Relaxed surfaces of Be9Te6Se2Br2 (P-4m2)

Miller indices refer to the conventional cell with roughly a = 3.9 Å, c = 27.1 Å. A slab's termination, or an adsorbate's site, needn't be the most stable one. Unless it was free, the lattice is the bulk crystal's, which may come from another functional.

A (001) slab (9 Be, 2 Br, 2 Se and 6 Te atoms), relaxed in r2SCAN+rVV10:
19
Lattice="3.8707 0 0 0 3.8707 0 0 0 38.812" pbc="T T F"
Br 1.935 0 7.129
Be 0 0 8.344
Se 0 1.935 9.551
Be 1.935 1.935 10.771
Te 1.935 0 12.217
Be 0 0 13.652
Te 0 1.935 15.091
Be 1.935 1.935 16.53
Te 1.935 0 17.968
Be 0 0 19.406
Te 0 1.935 20.844
Be 1.935 1.935 22.283
Te 1.935 0 23.721
Be 0 0 25.16
Te 0 1.935 26.595
Be 1.935 1.935 28.041
Se 1.935 0 29.261
Be 0 0 30.468
Br 0 1.935 31.683

A (001) slab (18 Be, 4 Br, 4 Se and 12 Te atoms), relaxed in r2SCAN+rVV10 with the first 20 atoms held:
38
Lattice="3.8707 0 0 0 3.8707 0 0 0 66.1742" pbc="T T F"
Be 0 0 19.406
Te 0 1.935 20.846
Be 1.935 1.935 22.286
Te 1.935 0 23.726
Be 0 0 25.167
Te 0 1.935 26.603
Be 1.935 1.935 28.051
Se 1.935 0 29.27
Be 0 0 30.473
Br 0 1.935 31.682
Br 1.935 0 34.492
Be 0 0 35.701
Se 0 1.935 36.904
Be 1.935 1.935 38.124
Te 1.935 0 39.571
Be 0 0 41.007
Te 0 1.935 42.448
Be 1.935 1.935 43.888
Te 1.935 0 45.328
Be 0 0 46.768
Br 1.935 0 7.129
Be 0 0 8.344
Se 0 1.935 9.551
Be 1.935 1.935 10.771
Te 1.935 0 12.217
Be 0 0 13.652
Te 0 1.935 15.091
Be 1.935 1.935 16.53
Te 1.935 0 17.968
Te 0 1.935 48.206
Be 1.935 1.935 49.645
Te 1.935 0 51.083
Be 0 0 52.522
Te 0 1.935 53.957
Be 1.935 1.935 55.404
Se 1.935 0 56.624
Be 0 0 57.83
Br 0 1.935 59.045
